Relaxed structures from a DFT study of these cases:
- MoO2Cl2 adsorbed on a full inhibitor layer of butyl(dimethylamino)dimethylsilane (bound by SiMe2(nBu)(NMe2) + H* → SiC6H15* + C2H7N; 2.1 per nm²) on amorphous SiO2 with 4.1 OH per nm²
- the reaction O-H* + MoO2Cl2 → O-MoO2Cl* + HCl at a full inhibitor layer of butyl(dimethylamino)dimethylsilane (bound by SiMe2(nBu)(NMe2) + H* → SiC6H15* + C2H7N; 2.1 per nm²) on amorphous SiO2 with 4.1 OH per nm²
- the reaction O-[C6H15Si]* + MoO2Cl2 → O-MoOCl2(O[C6H15Si])* at a full inhibitor layer of butyl(dimethylamino)dimethylsilane (bound by SiMe2(nBu)(NMe2) + H* → SiC6H15* + C2H7N; 2.1 per nm²) on amorphous SiO2 with 4.1 OH per nm²
- MoO2Cl2 adsorbed on a full inhibitor layer of butyl(dimethylamino)dimethylsilane (bound by SiMe2(nBu)(NMe2) + H* → SiC6H15* + C2H7N; 2.1 per nm²), less one molecule per cell, on amorphous SiO2 with 4.1 OH per nm²
- the reaction O-H* + MoO2Cl2 → O-MoO2Cl* + HCl at a full inhibitor layer of butyl(dimethylamino)dimethylsilane (bound by SiMe2(nBu)(NMe2) + H* → SiC6H15* + C2H7N; 2.1 per nm²), less one molecule per cell, on amorphous SiO2 with 4.1 OH per nm²
- the reaction O-[C6H15Si]* + MoO2Cl2 → O-MoOCl2(O[C6H15Si])* at a full inhibitor layer of butyl(dimethylamino)dimethylsilane (bound by SiMe2(nBu)(NMe2) + H* → SiC6H15* + C2H7N; 2.1 per nm²), less one molecule per cell, on amorphous SiO2 with 4.1 OH per nm²

They can include metastable forms and reference structures, such as a clean host or a free molecule. Learned potentials proposed many of the starting structures, and made any amorphous part.

A slab (C18Cl2H54MoO62Si32), relaxed in r2SCAN+rVV10 with the first 34 atoms held:
169
Lattice="12.0481 0 0 -0.1842 12.0409 0 0 0 30" pbc="T T F"
H 6.495 8.504 6
H 1.397 2.37 6.221
H 5.891 4.253 6.189
H 11.44 11.547 6.236
O 0.269 11.591 6.618
O 0.771 2.226 6.933
O 8.161 3.645 7.092
H 10.633 4.226 7.212
Si 6.606 3.958 7.436
Si 6.571 8.685 7.449
Si 0.771 0.764 7.654
O 7.192 10.182 7.744
H 2.94 4.14 7.884
Si 9.444 3.98 8.027
O 5.941 2.668 8.148
O 7.549 7.546 8.092
O 5.076 8.57 8.086
O 2.237 0.405 8.21
O 6.488 5.182 8.481
O 9.145 0.083 8.704
O 11.695 0.874 8.784
O 9.067 5.368 8.81
O 3.884 10.753 8.875
O 9.703 2.679 8.951
Si 7.654 6.183 8.968
Si 7.948 10.878 9.001
Si 3.326 0.06 9.346
Si 10.2 1.178 9.301
Si 4.285 9.267 9.312
O 8.806 9.659 9.647
O 2.968 8.441 9.835
O 6.863 11.426 10.101
O 5.329 9.28 10.562
O 2.308 11.819 10.685
Si 3.016 4.295 9.33
O 3.016 5.889 9.475
O 4.476 1.161 9.663
Si 5.367 2.514 9.666
O 4.383 3.742 9.992
O 1.8 3.588 10.136
O 7.321 6.454 10.526
Si 2.847 7.025 10.579
O 6.555 2.631 10.783
O 10.332 1.075 10.903
Si 9.188 9.479 11.218
O 1.396 6.811 11.272
O 11.733 3.247 11.539
O 10.666 10.027 11.479
O 4.126 7.038 11.592
Si 1.302 3.313 11.656
O 9.008 7.97 11.743
Si 7.086 11.486 11.707
Si 10.485 2.311 11.936
O 9.064 3.151 11.863
Si 4.964 8.405 11.92
O 7.953 0.855 12.039
Si 7.593 2.421 12.01
Si 7.662 7.088 11.969
Si 2.002 0.296 12.134
O 8.152 10.349 12.108
O 1.973 1.93 12.205
O 0.306 11.844 12.33
O 6.405 7.976 12.512
O 1.681 4.591 12.608
Si 1.146 6.13 12.73
O 5.84 11.337 12.723
Si 11.417 10.622 12.779
O 3.979 9.273 12.856
O 7.957 5.971 13.079
O 11.676 6.152 13.311
O 0.275 9.386 13.289
O 2.727 11.62 13.271
O 10.778 1.801 13.427
O 7.058 2.778 13.494
H 9.312 3.867 13.626
O 1.917 7.175 13.724
H 3.802 2.833 13.898
O 10.349 11.239 13.852
Si 3.36 10.286 13.96
Si 1.133 8.486 14.33
H 7.913 10.263 14.31
Si 5.938 11.309 14.382
Si 10.289 0.697 14.507
O 9.269 4.223 14.523
Si 8.553 5.678 14.558
O 8.733 1.029 14.78
H 3.97 4.365 14.752
O 6.2 0.772 14.931
Si 7.357 1.894 14.859
C 3.753 3.301 14.882
H 1.6 3.539 14.948
Si 11.293 6.496 14.882
O 2.276 9.487 14.877
O 7.127 10.326 14.864
O 4.545 10.728 14.947
H 4.545 6.585 14.995
O 9.697 6.775 14.952
H 5.494 8.084 15.012
O 0.034 7.866 15.347
H 4.545 2.867 15.496
C 2.4 3.093 15.546
H 2.177 2.021 15.604
C 5.056 7.304 15.638
O 7.403 5.64 15.678
O 11.791 5.294 15.807
O 11.135 0.806 15.859
H 7.356 3.751 16.11
O 7.235 2.792 16.192
H 10.515 9.683 16.226
H 4.305 7.784 16.273
H 1.274 11.17 16.367
Si 6.389 6.532 16.673
H 7.842 8.523 16.757
H 9.097 10.592 16.78
H 2.657 4.733 16.912
C 2.366 3.674 16.956
C 10.137 10.341 17.011
Si 11.15 11.89 17.214
H 0.539 2.576 17.291
H 9.758 3.539 17.305
C 0.924 11.522 17.344
H 5.289 4.449 17.373
Si 11.825 4.889 17.416
H 1.655 0.413 17.537
H 3.144 3.176 17.543
C 7.396 7.857 17.499
H 3.056 9.722 17.492
O 7.415 0.144 17.569
C 1.001 3.504 17.643
H 9.401 5.198 17.802
O 5.031 1.407 17.911
C 10.11 4.373 17.918
C 5.744 5.294 17.905
H 10.128 9.769 17.943
H 1.305 6.734 18.075
H 11.671 7.252 18.14
H 8.2 7.442 18.114
H 6.765 8.475 18.145
H 0.71 9.56 18.238
H 6.614 4.881 18.431
H 3.852 6.213 18.41
C 0.296 6.417 18.355
C 1.275 10.484 18.413
H 9.739 1.233 18.474
C 2.761 10.148 18.457
H 3.33 11.079 18.561
C 10.71 0.789 18.696
Mo 6.435 0.919 18.689
H 1.128 3.384 18.727
C 4.754 5.859 18.924
H 11.382 1.591 19.003
H 10.082 4.058 18.964
H 0.282 6.248 19.434
H 5.18 6.741 19.418
H 0.963 10.847 19.402
H 10.581 0.114 19.547
H 3.979 3.943 19.509
H 2.534 8.267 19.514
H 4.169 8.924 19.578
C 3.111 9.193 19.588
Cl 7.506 2.612 19.716
C 4.349 4.852 19.996
Cl 5.708 11.472 20.286
H 2.383 5.659 20.404
H 5.242 4.555 20.558
H 2.891 9.64 20.561
C 3.295 5.399 20.947
H 3.647 6.306 21.445
H 3.03 4.674 21.719

A slab (C18Cl2H54MoO62Si32), relaxed in r2SCAN+rVV10 with the first 34 atoms held:
169
Lattice="12.0481 0 0 -0.1842 12.0409 0 0 0 30" pbc="T T F"
H 6.495 8.504 6
H 1.397 2.37 6.221
H 5.891 4.253 6.189
H 11.44 11.547 6.236
O 0.269 11.591 6.618
O 0.771 2.226 6.933
O 8.161 3.645 7.092
H 10.633 4.226 7.212
Si 6.606 3.958 7.436
Si 6.571 8.685 7.449
Si 0.771 0.764 7.654
O 7.192 10.182 7.744
H 2.94 4.14 7.884
Si 9.444 3.98 8.027
O 5.941 2.668 8.148
O 7.549 7.546 8.092
O 5.076 8.57 8.086
O 2.237 0.405 8.21
O 6.488 5.182 8.481
O 9.145 0.083 8.704
O 11.695 0.874 8.784
O 9.067 5.368 8.81
O 3.884 10.753 8.875
O 9.703 2.679 8.951
Si 7.654 6.183 8.968
Si 7.948 10.878 9.001
Si 3.326 0.06 9.346
Si 10.2 1.178 9.301
Si 4.285 9.267 9.312
O 8.806 9.659 9.647
O 2.968 8.441 9.835
O 6.863 11.426 10.101
O 5.329 9.28 10.562
O 2.308 11.819 10.685
Si 3.013 4.301 9.332
O 3.006 5.895 9.49
O 4.47 1.164 9.66
Si 5.364 2.514 9.668
O 4.38 3.745 9.989
O 1.795 3.608 10.147
O 7.303 6.46 10.518
Si 2.841 7.033 10.592
O 6.529 2.616 10.805
O 10.351 1.089 10.901
Si 9.181 9.464 11.216
O 1.396 6.828 11.303
O 11.717 3.28 11.54
O 10.67 9.997 11.451
O 4.116 7.048 11.609
Si 1.28 3.33 11.659
Si 7.101 11.496 11.705
O 9.05 3.165 11.757
O 8.996 7.957 11.751
Si 10.457 2.351 11.926
Si 4.967 8.41 11.925
O 7.978 0.857 12.035
Si 7.619 2.43 11.996
Si 7.653 7.065 11.967
Si 1.997 0.313 12.122
O 8.153 10.344 12.107
O 1.958 1.946 12.204
O 0.304 11.849 12.302
O 6.403 7.961 12.52
O 1.646 4.601 12.635
Si 11.437 10.607 12.73
O 5.854 11.363 12.728
Si 1.135 6.148 12.758
O 3.992 9.291 12.866
O 7.938 5.907 13.04
O 0.329 9.384 13.217
O 2.724 11.647 13.265
O 10.776 1.801 13.406
O 11.67 6.188 13.353
O 7.136 2.762 13.504
H 3.758 4 13.682
O 1.912 7.179 13.769
O 10.372 11.201 13.816
H 4.562 2.441 13.865
Si 3.362 10.317 13.952
Si 1.143 8.522 14.317
H 7.898 10.218 14.324
C 4.167 3.298 14.41
Si 5.952 11.316 14.383
Si 10.339 0.662 14.464
O 9.361 4.255 14.504
Si 8.562 5.672 14.513
O 8.792 0.968 14.81
Si 7.441 1.879 14.858
H 2.359 2.245 14.932
H 5.01 3.791 14.901
Si 11.221 6.623 14.88
O 9.622 6.875 14.855
O 2.276 9.524 14.877
O 7.099 10.281 14.86
O 4.54 10.773 14.941
O 6.275 0.761 14.973
H 4.506 6.519 15.001
H 5.476 8.005 14.994
H 10.107 4.187 15.114
H 1.983 4.668 15.26
O -0.006 7.967 15.329
C 3.114 2.872 15.42
O 7.401 5.607 15.626
C 5.035 7.237 15.632
O 11.243 0.743 15.791
O 11.553 5.438 15.915
H 7.413 3.756 16.051
C 2.414 4.059 16.064
H 3.573 2.249 16.196
O 7.377 2.795 16.176
H 4.299 7.731 16.274
H 9.863 9.923 16.258
H 2.194 0.278 16.573
H 0.705 2.865 16.648
H 3.154 4.701 16.555
Si 6.369 6.444 16.649
H 0.67 10.236 16.826
H 7.702 8.516 16.857
H 8.66 11.038 16.921
H 4.719 0.398 17.132
C 1.318 3.674 17.067
C 9.656 10.617 17.077
H 5.332 4.312 17.221
H 1.997 6.845 17.225
Si 10.984 11.914 17.219
H 3.221 10.286 17.329
Si 0.213 5.132 17.403
C 7.373 7.731 17.541
C 0.556 11.054 17.546
C 1.828 11.902 17.57
C 5.72 5.145 17.821
C 1.208 6.61 17.944
H 1.764 3.277 17.986
H 8.257 7.285 18.006
H 9.628 10.023 17.993
C 3.058 11.119 18.021
H 0.586 7.499 18.067
C 4.311 11.981 18.098
H 1.879 0.725 18.234
H 10.198 4.012 18.186
H 9.8 1.582 18.334
H 7.711 4.407 18.282
H 6.776 8.204 18.327
H 4.857 5.544 18.369
H 5.186 11.395 18.39
H 0.43 10.554 18.518
C 10.746 1.085 18.567
C 10.851 4.8 18.57
H 11.512 1.853 18.684
H 10.248 5.702 18.704
H 4.373 0.745 18.829
H 6.138 2.571 18.75
C 6.769 4.613 18.805
H 1.689 6.399 18.904
H 2.852 10.671 19.001
H 10.628 0.577 19.528
C 6.332 3.334 19.511
H 7.004 5.383 19.548
H 11.198 4.484 19.557
O 10.584 8.267 19.671
H 8.322 2.629 19.996
H 5.38 3.513 20.025
C 7.373 2.828 20.5
Cl 8.191 10.207 20.618
O 8.548 7.002 20.903
Mo 9.48 8.394 20.93
H 7.053 1.903 20.984
H 7.566 3.568 21.282
Cl 10.581 8.514 22.887

A slab (C18Cl2H54MoO62Si32), relaxed in r2SCAN+rVV10 with the first 34 atoms held:
169
Lattice="12.0481 0 0 -0.1842 12.0409 0 0 0 30" pbc="T T F"
H 6.495 8.504 6
H 1.397 2.37 6.221
H 5.891 4.253 6.189
H 11.44 11.547 6.236
O 0.269 11.591 6.618
O 0.771 2.226 6.933
O 8.161 3.645 7.092
H 10.633 4.226 7.212
Si 6.606 3.958 7.436
Si 6.571 8.685 7.449
Si 0.771 0.764 7.654
O 7.192 10.182 7.744
H 2.94 4.14 7.884
Si 9.444 3.98 8.027
O 5.941 2.668 8.148
O 7.549 7.546 8.092
O 5.076 8.57 8.086
O 2.237 0.405 8.21
O 6.488 5.182 8.481
O 9.145 0.083 8.704
O 11.695 0.874 8.784
O 9.067 5.368 8.81
O 3.884 10.753 8.875
O 9.703 2.679 8.951
Si 7.654 6.183 8.968
Si 7.948 10.878 9.001
Si 3.326 0.06 9.346
Si 10.2 1.178 9.301
Si 4.285 9.267 9.312
O 8.806 9.659 9.647
O 2.968 8.441 9.835
O 6.863 11.426 10.101
O 5.329 9.28 10.562
O 2.308 11.819 10.685
Si 3.02 4.302 9.332
O 3.024 5.897 9.473
O 4.477 1.162 9.663
Si 5.369 2.513 9.669
O 4.386 3.743 9.994
O 1.802 3.609 10.148
O 7.311 6.461 10.521
Si 2.848 7.027 10.584
O 6.551 2.628 10.796
O 10.332 1.069 10.901
Si 9.185 9.474 11.219
O 1.401 6.802 11.282
O 11.733 3.238 11.535
O 10.663 10.025 11.475
O 4.125 7.041 11.598
Si 1.3 3.319 11.663
O 9.002 7.965 11.747
Si 7.089 11.49 11.706
O 9.07 3.154 11.848
Si 10.485 2.306 11.933
Si 4.961 8.41 11.922
O 7.966 0.854 12.034
Si 7.605 2.42 12.013
Si 7.651 7.086 11.967
Si 2.003 0.304 12.131
O 8.148 10.346 12.11
O 1.984 1.937 12.201
O 0.301 11.861 12.315
O 6.403 7.986 12.515
O 1.651 4.587 12.639
Si 1.132 6.133 12.743
O 5.84 11.355 12.722
Si 11.432 10.623 12.764
O 3.979 9.284 12.854
O 7.919 5.952 13.065
O 0.322 9.397 13.24
O 11.658 6.178 13.31
O 2.721 11.628 13.273
O 10.768 1.795 13.424
O 7.102 2.768 13.51
H 9.343 3.891 13.628
O 1.909 7.172 13.738
H 4.431 2.598 13.905
O 10.375 11.222 13.858
H 3.816 4.25 14.006
Si 3.359 10.295 13.959
Si 1.136 8.5 14.317
H 7.886 10.228 14.254
Si 5.941 11.317 14.381
Si 10.309 0.681 14.509
O 9.284 4.253 14.522
Si 8.536 5.692 14.545
C 4.099 3.374 14.597
O 8.75 0.989 14.8
H 2.123 2.539 14.821
O 7.133 10.33 14.848
Si 7.391 1.882 14.876
Si 11.243 6.559 14.867
O 9.646 6.841 14.887
O 2.283 9.488 14.876
O 4.545 10.741 14.942
O 6.218 0.773 14.951
H 5.486 8.011 14.951
H 4.955 3.652 15.217
H 4.499 6.548 15.165
O -0.002 7.925 15.316
C 2.942 2.894 15.458
H 2.144 4.85 15.729
O 7.409 5.637 15.687
C 5.077 7.316 15.687
O 11.176 0.816 15.842
O 11.68 5.385 15.841
H 3.262 2.038 16.061
O 7.302 2.761 16.222
H 7.424 3.72 16.158
H 4.392 7.884 16.323
H 1.348 11.189 16.289
C 2.399 3.992 16.366
H 10.69 9.701 16.353
H 0.635 2.769 16.646
H 7.882 8.61 16.645
Si 6.459 6.59 16.694
H 9.266 10.594 16.898
H 3.191 4.343 17.037
C 10.316 10.381 17.121
H 1.781 0.587 17.249
C 1.177 3.551 17.193
C 1.082 11.659 17.244
Si 11.295 11.963 17.222
H 3.247 9.905 17.34
Si -0.044 4.939 17.404
C 7.529 7.925 17.418
H 5.347 4.575 17.521
H 9.918 3.629 17.577
H 1.634 6.711 17.854
H 8.4 7.51 17.932
Cl 6.776 11.609 17.909
C 5.841 5.427 18.005
O 4.882 2.11 18.073
H 1.49 3.102 18.142
H 6.963 8.516 18.143
H 10.338 9.847 18.076
H 3.631 11.416 18.124
C 10.376 4.436 18.156
H 9.683 5.284 18.152
H 0.005 7.273 18.237
C 0.678 6.412 18.293
C 3.087 10.473 18.262
H 1.041 9.848 18.445
C 1.601 10.792 18.395
H 6.713 5.01 18.525
H 4.041 6.525 18.514
H 9.861 1.176 18.604
C 10.917 0.908 18.694
H 11.489 1.83 18.807
Mo 6.036 1.311 18.994
C 4.896 6.067 19.027
H 10.476 4.097 19.189
H 0.847 6.187 19.348
H 4.705 9.475 19.318
H 1.428 11.301 19.351
H 5.407 6.889 19.543
C 3.647 9.711 19.454
H 11.034 0.323 19.61
H 3.789 4.305 19.561
H 3.113 8.767 19.6
Cl 7.614 2.707 19.79
C 4.372 5.082 20.068
O 5.217 0.694 20.32
H 3.553 10.295 20.373
H 5.223 4.572 20.535
H 2.684 6.288 20.699
C 3.53 5.758 21.142
H 4.121 6.494 21.694
H 3.137 5.037 21.861

A slab (C18H54O60Si32), relaxed in r2SCAN+rVV10 with the first 34 atoms held:
164
Lattice="12.0481 0 0 -0.1842 12.0409 0 0 0 30" pbc="T T F"
H 6.495 8.504 6
H 1.397 2.37 6.221
H 5.891 4.253 6.189
H 11.44 11.547 6.236
O 0.269 11.591 6.618
O 0.771 2.226 6.933
O 8.161 3.645 7.092
H 10.633 4.226 7.212
Si 6.606 3.958 7.436
Si 6.571 8.685 7.449
Si 0.771 0.764 7.654
O 7.192 10.182 7.744
H 2.94 4.14 7.884
Si 9.444 3.98 8.027
O 5.941 2.668 8.148
O 7.549 7.546 8.092
O 5.076 8.57 8.086
O 2.237 0.405 8.21
O 6.488 5.182 8.481
O 9.145 0.083 8.704
O 11.695 0.874 8.784
O 9.067 5.368 8.81
O 3.884 10.753 8.875
O 9.703 2.679 8.951
Si 7.654 6.183 8.968
Si 7.948 10.878 9.001
Si 3.326 0.06 9.346
Si 10.2 1.178 9.301
Si 4.285 9.267 9.312
O 8.806 9.659 9.647
O 2.968 8.441 9.835
O 6.863 11.426 10.101
O 5.329 9.28 10.562
O 2.308 11.819 10.685
Si 3.023 4.301 9.333
O 3.027 5.895 9.476
O 4.476 1.162 9.663
Si 5.37 2.512 9.668
O 4.389 3.743 9.993
O 1.807 3.609 10.153
O 7.308 6.464 10.519
Si 2.849 7.027 10.584
O 6.555 2.624 10.791
O 10.34 1.071 10.9
Si 9.188 9.473 11.217
O 1.403 6.802 11.284
O 11.735 3.244 11.537
O 10.667 10.022 11.471
O 4.124 7.044 11.601
Si 1.302 3.32 11.667
O 9.003 7.963 11.741
Si 7.095 11.487 11.708
Si 10.49 2.306 11.933
O 9.073 3.151 11.852
Si 4.962 8.412 11.922
O 7.982 0.849 12.018
Si 7.608 2.411 12.007
Si 7.65 7.091 11.964
Si 2.005 0.304 12.131
O 8.152 10.342 12.11
O 1.981 1.938 12.208
O 0.307 11.855 12.315
O 6.403 7.989 12.516
O 1.654 4.589 12.643
Si 1.136 6.136 12.746
O 5.858 11.363 12.741
Si 11.436 10.617 12.759
O 3.981 9.286 12.856
O 7.917 5.958 13.06
O 0.325 9.39 13.235
O 11.663 6.183 13.315
O 2.728 11.633 13.273
O 10.782 1.789 13.421
O 7.094 2.743 13.501
H 9.335 3.911 13.583
O 1.914 7.173 13.745
O 10.382 11.215 13.854
H 4.459 2.435 14.018
H 3.716 4.034 13.953
Si 3.362 10.299 13.96
Si 1.14 8.503 14.319
H 7.911 10.234 14.322
Si 5.952 11.309 14.4
Si 10.316 0.675 14.501
O 9.314 4.268 14.48
Si 8.549 5.697 14.53
C 4.087 3.259 14.627
O 8.757 0.977 14.781
Si 7.401 1.877 14.877
Si 11.243 6.567 14.869
O 9.647 6.854 14.883
O 2.28 9.499 14.878
O 7.125 10.303 14.875
O 4.548 10.738 14.946
O 6.242 0.755 14.994
H 2.212 2.274 15.015
H 5.396 7.929 15.037
H 4.503 6.398 15.138
H 4.938 3.675 15.173
O 0.004 7.928 15.321
C 2.995 2.795 15.579
H 2.034 4.694 15.588
O 7.43 5.618 15.677
C 5.018 7.166 15.721
O 11.176 0.806 15.84
O 11.668 5.393 15.848
H 7.456 3.753 16.082
O 7.335 2.797 16.186
H 3.402 2.063 16.286
C 2.349 3.952 16.333
H 10.58 9.715 16.331
H 1.36 11.32 16.325
H 4.281 7.649 16.369
H 0.596 2.737 16.672
Si 6.425 6.47 16.714
H 7.793 8.518 16.72
H 9.181 10.62 16.925
H 3.096 4.457 16.956
C 10.233 10.389 17.117
C 1.145 3.532 17.192
Si 11.237 11.954 17.23
C 1.022 11.63 17.321
H 5.373 4.382 17.439
Si -0.065 4.931 17.406
H 3.248 9.96 17.365
H 1.715 0.54 17.522
C 7.415 7.84 17.487
H 9.871 3.661 17.565
H 1.623 6.688 17.831
C 5.864 5.209 17.966
H 1.473 3.107 18.147
H 9.675 5.317 18.148
H 8.265 7.461 18.059
H 10.274 9.841 18.063
C 10.346 4.452 18.151
H 6.791 8.431 18.163
H 0.928 9.635 18.156
C 0.682 6.385 18.3
H 0.012 7.249 18.28
H 6.749 4.765 18.44
C 2.952 10.318 18.355
C 1.448 10.581 18.351
H 3.482 11.266 18.504
H 9.785 1.204 18.564
H 4.071 6.269 18.571
C 10.832 0.915 18.682
H 11.421 1.824 18.809
C 4.928 5.77 19.04
H 10.432 4.104 19.183
H 0.887 6.146 19.346
H 2.836 8.369 19.3
H 3.832 3.968 19.433
H 4.439 9.099 19.375
C 3.37 9.315 19.421
H 1.137 10.895 19.356
H 10.916 0.33 19.602
H 5.445 6.549 19.615
C 4.407 4.709 20.002
H 5.256 4.167 20.432
H 3.148 9.689 20.424
H 2.699 5.846 20.703
C 3.549 5.297 21.114
H 4.126 5.999 21.72
H 3.16 4.523 21.778

A slab (C18H54O60Si32), relaxed in r2SCAN+rVV10 with the first 34 atoms held:
164
Lattice="12.0481 0 0 -0.1842 12.0409 0 0 0 30" pbc="T T F"
H 6.495 8.504 6
H 1.397 2.37 6.221
H 5.891 4.253 6.189
H 11.44 11.547 6.236
O 0.269 11.591 6.618
O 0.771 2.226 6.933
O 8.161 3.645 7.092
H 10.633 4.226 7.212
Si 6.606 3.958 7.436
Si 6.571 8.685 7.449
Si 0.771 0.764 7.654
O 7.192 10.182 7.744
H 2.94 4.14 7.884
Si 9.444 3.98 8.027
O 5.941 2.668 8.148
O 7.549 7.546 8.092
O 5.076 8.57 8.086
O 2.237 0.405 8.21
O 6.488 5.182 8.481
O 9.145 0.083 8.704
O 11.695 0.874 8.784
O 9.067 5.368 8.81
O 3.884 10.753 8.875
O 9.703 2.679 8.951
Si 7.654 6.183 8.968
Si 7.948 10.878 9.001
Si 3.326 0.06 9.346
Si 10.2 1.178 9.301
Si 4.285 9.267 9.312
O 8.806 9.659 9.647
O 2.968 8.441 9.835
O 6.863 11.426 10.101
O 5.329 9.28 10.562
O 2.308 11.819 10.685
Si 3.023 4.301 9.333
O 3.029 5.895 9.477
O 4.476 1.161 9.663
Si 5.37 2.512 9.668
O 4.388 3.742 9.994
O 1.807 3.612 10.154
O 7.308 6.462 10.52
Si 2.849 7.027 10.585
O 6.554 2.623 10.791
O 10.339 1.071 10.9
Si 9.188 9.471 11.217
O 1.403 6.803 11.284
O 11.733 3.246 11.534
O 10.668 10.016 11.469
O 4.123 7.045 11.602
Si 1.299 3.322 11.667
O 9.002 7.963 11.743
Si 7.095 11.486 11.708
Si 10.489 2.307 11.932
O 9.071 3.151 11.856
Si 4.961 8.413 11.923
O 7.981 0.848 12.022
Si 7.606 2.409 12.009
Si 7.649 7.09 11.964
Si 2.004 0.305 12.13
O 8.153 10.341 12.11
O 1.977 1.939 12.208
O 0.305 11.855 12.312
O 6.402 7.989 12.516
O 1.649 4.59 12.645
Si 1.134 6.139 12.746
O 5.858 11.361 12.74
Si 11.435 10.617 12.756
O 3.981 9.287 12.858
O 7.916 5.96 13.064
O 0.325 9.394 13.239
O 11.66 6.19 13.312
O 2.724 11.632 13.273
O 10.786 1.789 13.419
O 7.089 2.743 13.501
H 9.329 3.908 13.583
O 1.912 7.174 13.746
O 10.377 11.214 13.847
H 3.704 3.975 13.945
H 4.442 2.373 14.008
Si 3.361 10.3 13.961
Si 1.14 8.504 14.323
H 7.899 10.213 14.301
Si 5.953 11.306 14.399
Si 10.315 0.674 14.496
O 9.314 4.266 14.481
Si 8.549 5.694 14.533
C 4.069 3.196 14.618
O 8.759 0.984 14.782
Si 7.399 1.877 14.878
Si 11.245 6.568 14.87
O 9.648 6.849 14.891
O 2.281 9.499 14.882
O 7.125 10.297 14.87
O 4.546 10.74 14.947
O 6.247 0.749 14.996
H 2.184 2.221 14.993
H 5.389 7.919 15.019
H 4.516 6.375 15.102
H 4.917 3.605 15.172
O 0.004 7.929 15.326
C 2.97 2.732 15.562
H 2.029 4.641 15.576
O 7.43 5.613 15.68
C 5.01 7.148 15.696
O 11.176 0.796 15.834
O 11.682 5.391 15.84
H 7.451 3.752 16.084
O 7.327 2.797 16.186
H 3.368 1.992 16.266
C 2.329 3.891 16.319
H 4.256 7.621 16.332
H 10.572 9.704 16.302
H 1.362 11.316 16.34
H 0.558 2.697 16.633
Si 6.414 6.467 16.705
H 7.812 8.495 16.711
H 9.166 10.608 16.88
H 3.078 4.384 16.951
C 10.215 10.372 17.087
C 1.114 3.478 17.166
Si 11.22 11.935 17.222
C 1.003 11.608 17.334
Si 11.969 4.89 17.391
H 3.272 9.996 17.437
H 9.845 3.638 17.499
H 5.34 4.393 17.456
C 7.392 7.843 17.479
H 1.691 0.516 17.559
H 1.644 6.592 17.89
C 5.847 5.22 17.969
H 10.239 9.817 18.029
H 1.431 3.039 18.118
C 10.315 4.419 18.103
H 9.653 5.291 18.094
H 8.212 7.467 18.096
H 6.752 8.463 18.113
H 0.924 9.593 18.116
C 0.68 6.313 18.325
H 0.036 7.196 18.295
H 6.73 4.771 18.442
C 2.92 10.32 18.422
C 1.412 10.546 18.357
H 9.753 1.182 18.538
H 4.077 6.318 18.57
H 3.418 11.277 18.62
C 10.797 0.889 18.671
H 11.386 1.796 18.812
C 4.931 5.814 19.041
H 10.377 4.062 19.133
H 2.81 8.345 19.31
H 0.846 6.054 19.373
H 1.051 10.826 19.355
H 3.792 4.048 19.486
H 4.388 9.114 19.489
C 3.312 9.301 19.483
H 10.864 0.3 19.589
H 5.465 6.594 19.596
C 4.4 4.781 20.03
H 5.243 4.223 20.452
H 3.028 9.642 20.482
H 2.745 5.986 20.746
C 3.583 5.413 21.149
H 4.196 6.103 21.735
H 3.18 4.662 21.831
